Relaxed structures from a DFT study of one Al atom on free-standing monolayer 1T-HfSe2 with two Se vacancies, one in each face and as close as they can be

They can include metastable forms and reference structures, such as a clean host or a free molecule. Learned potentials proposed many of the starting structures, and made any amorphous part.

A slab (Hf16Se30), relaxed in r2SCAN+rVV10:
46
Lattice="15.019 0 0 -7.5095 13.0068 0 0 0 17" pbc="T T F"
Se 4.834 2.812 6.81
Se 12.137 2.727 6.899
Se -0.968 5.955 6.905
Se 2.822 5.96 6.889
Se 10.28 5.956 6.908
Se -2.854 9.222 6.905
Se 0.919 9.223 6.895
Se 8.412 9.178 6.898
Se -0.955 12.503 6.888
Se 0.881 2.583 7.019
Se 8.472 2.733 6.98
Se 6.584 6.001 6.98
Se 4.679 9.29 7.031
Se 2.858 12.446 7.031
Se -4.85 12.51 7.018
Hf 3.083 1.801 8.266
Hf 0.931 4.912 8.445
Hf -0.974 8.13 8.423
Hf -2.808 11.388 8.444
Hf 6.646 1.648 8.544
Hf 13.89 1.918 8.502
Hf 4.732 4.963 8.544
Hf 12.135 4.974 8.502
Hf 2.744 8.065 8.462
Hf 10.357 8.054 8.502
Hf 8.588 11.102 8.501
Hf 0.829 11.382 8.462
Hf 10.275 1.639 8.565
Hf 8.445 4.897 8.581
Hf 6.539 8.111 8.564
Hf 4.399 11.232 8.747
Se 12.316 0.521 9.999
Se 4.62 0.58 9.977
Se 2.794 3.742 9.978
Se 0.889 7.026 10.026
Se -0.999 10.295 10.025
Se 6.591 10.437 9.998
Se 8.426 0.523 10.128
Se -0.943 3.848 10.1
Se 6.557 3.807 10.105
Se 10.326 3.809 10.1
Se -2.809 7.071 10.103
Se 4.649 7.068 10.127
Se 8.443 7.07 10.099
Se -4.667 10.297 10.099
Se 2.64 10.216 10.19

A slab (AlHf16Se30, net moment 1 μB), relaxed in r2SCAN+rVV10:
47
Lattice="15.019 0 0 -7.5095 13.0068 0 0 0 17" pbc="T T F"
Se -4.71 12.434 6.595
Se 4.803 2.739 6.722
Se 2.831 5.932 6.725
Se -2.824 9.189 6.688
Se -0.892 12.501 6.689
Se 0.869 2.598 6.777
Se 8.481 2.732 6.817
Se 12.172 2.705 6.809
Se -0.972 5.931 6.756
Se 6.57 5.996 6.826
Se 10.298 5.961 6.765
Se 0.95 9.207 6.755
Se 8.451 9.228 6.781
Se 4.696 9.293 6.853
Se 2.881 12.459 6.874
Hf 2.924 1.617 8.077
Hf -2.799 11.393 8.204
Hf 6.579 1.627 8.346
Hf 0.953 4.895 8.285
Hf 12.14 4.981 8.35
Hf 2.766 8.047 8.311
Hf -0.969 8.147 8.252
Hf -4.682 8.15 8.31
Hf -6.388 11.335 8.284
Hf 0.83 11.377 8.299
Hf 10.25 1.638 8.426
Hf -1.061 1.856 8.359
Hf 4.717 4.884 8.382
Hf 8.445 4.901 8.433
Hf 6.573 8.141 8.388
Hf 4.422 11.231 8.581
Se 2.777 3.66 9.8
Se -0.988 10.292 9.848
Se 6.647 10.479 9.787
Se 4.67 0.52 9.922
Se 8.43 0.504 9.93
Se 12.328 0.524 9.863
Se -0.917 3.806 9.943
Se 6.552 3.779 9.948
Se 0.911 7.014 9.865
Se 4.685 7.041 9.915
Se -2.796 7.087 9.893
Se 8.467 7.109 9.938
Se 10.334 3.816 9.956
Se 2.669 10.203 10.024
Se -4.618 10.358 9.967
Al -5.221 12.906 10.405

A slab (AlHf16Se30, net moment 1 μB), relaxed in r2SCAN+rVV10:
47
Lattice="15.019 0 0 -7.5095 13.0068 0 0 0 17" pbc="T T F"
Se 12.114 2.715 6.847
Se 4.801 2.775 6.824
Se -0.955 5.941 6.841
Se 8.406 9.137 6.847
Se -2.844 9.213 6.84
Se 0.962 9.229 6.845
Se 0.895 2.593 6.907
Se 8.452 2.714 6.928
Se 10.299 5.949 6.885
Se 2.847 5.966 6.868
Se 6.574 5.966 6.928
Se 4.742 9.295 6.937
Se -4.819 12.49 6.907
Se -0.921 12.493 6.868
Se 2.908 12.47 6.936
Hf 3.034 1.755 8.263
Hf 13.937 1.797 8.352
Hf 0.939 4.916 8.389
Hf -0.939 8.132 8.363
Hf 2.799 8.129 8.429
Hf 8.522 11.174 8.351
Hf -2.784 11.366 8.389
Hf 0.928 11.37 8.429
Hf 6.65 1.616 8.504
Hf 10.293 1.629 8.5
Hf 8.447 4.879 8.549
Hf 12.168 4.933 8.452
Hf 4.722 4.955 8.504
Hf 6.555 8.102 8.5
Hf 10.354 8.075 8.453
Hf 4.589 11.323 8.586
Se 4.611 0.549 9.951
Se 2.779 3.723 9.951
Se -0.922 3.76 9.987
Se 10.354 3.799 10.049
Se 0.917 7.033 9.966
Se -2.783 7.067 10.015
Se 8.465 7.071 10.049
Se -4.717 10.333 9.986
Se -0.963 10.288 9.966
Se 8.442 0.506 10.068
Se 6.565 3.792 10.059
Se 4.658 7.061 10.068
Se 2.779 10.278 10.082
Al 7.039 12.738 10.059
Se 12.192 0.557 10.176
Se 6.577 10.285 10.176

A slab (AlHf16Se30, net moment 1 μB), relaxed in r2SCAN+rVV10:
47
Lattice="15.019 0 0 -7.5095 13.0068 0 0 0 17" pbc="T T F"
Se 0.905 2.711 6.824
Se -4.712 12.439 6.824
Al 0.443 0.258 6.941
Se 4.7 2.716 6.918
Se 2.822 5.933 6.932
Se 0.915 9.202 6.941
Se -0.962 12.488 6.932
Se 8.442 2.706 7.035
Se 12.197 2.661 7.013
Se -0.985 5.924 6.951
Se 10.262 5.927 6.984
Se 6.563 5.962 7.035
Se -2.874 9.196 6.951
Se 8.401 9.236 7.013
Se 4.7 9.271 7.049
Se 2.868 12.445 7.049
Hf 2.891 1.672 8.414
Hf 0.924 4.891 8.5
Hf 12.145 4.919 8.547
Hf 2.757 8.04 8.497
Hf -0.968 8.115 8.452
Hf 10.331 8.062 8.547
Hf -2.813 11.365 8.5
Hf 0.83 11.378 8.496
Hf 6.552 1.624 8.571
Hf 10.265 1.629 8.611
Hf -1.043 1.82 8.647
Hf 4.68 4.866 8.571
Hf 8.418 4.863 8.638
Hf 6.541 8.079 8.611
Hf -6.458 11.198 8.647
Hf 4.446 11.24 8.736
Se 4.571 0.525 10.063
Se 8.401 0.501 10.132
Se 12.299 0.505 10.093
Se 2.738 3.7 10.064
Se -2.82 7.046 10.114
Se 0.905 7.029 10.072
Se 4.632 7.028 10.132
Se -0.973 10.28 10.072
Se 6.584 10.402 10.093
Se 6.518 3.766 10.155
Se 10.324 3.781 10.159
Se -0.927 3.857 10.153
Se 8.435 7.054 10.159
Se 2.679 10.22 10.176
Se -4.635 10.28 10.153

A slab (Hf16Se30), relaxed in r2SCAN+rVV10:
46
Lattice="15.019 0 0 -7.5095 13.0068 0 0 0 17" pbc="T T F"
Se 4.846 2.789 6.83
Se 0.914 2.62 6.929
Se -0.943 5.942 6.893
Se 10.317 5.948 6.939
Se 2.879 5.967 6.892
Se -2.828 9.206 6.892
Se 0.969 9.222 6.895
Se -4.776 12.475 6.928
Se -0.895 12.504 6.892
Se 8.518 2.725 6.999
Se 12.227 2.669 6.956
Se 6.626 6.001 6.998
Se 8.432 9.242 6.956
Se 4.746 9.304 7.039
Se 2.928 12.452 7.039
Hf 3.039 1.745 8.231
Hf 0.976 4.896 8.411
Hf -0.92 8.132 8.407
Hf -2.774 11.391 8.411
Hf 6.662 1.646 8.535
Hf -0.981 1.75 8.501
Hf -2.821 4.935 8.504
Hf 4.764 4.933 8.534
Hf -4.639 8.083 8.504
Hf 2.805 8.088 8.467
Hf -6.476 11.27 8.5
Hf 0.905 11.379 8.468
Hf 10.339 1.631 8.589
Hf 8.479 4.887 8.595
Hf 6.59 8.126 8.589
Hf 4.53 11.279 8.761
Se 4.628 0.565 9.957
Se 2.81 3.712 9.957
Se -0.873 3.776 10.045
Se 0.937 7.018 10.003
Se -4.669 10.35 10.045
Se -0.956 10.296 10.003
Se 8.455 0.514 10.11
Se 12.328 0.543 10.071
Se 6.588 3.795 10.114
Se 10.387 3.81 10.112
Se -2.761 7.069 10.068
Se 4.681 7.053 10.109
Se 8.5 7.078 10.112
Se 6.642 10.393 10.07
Se 2.721 10.233 10.17
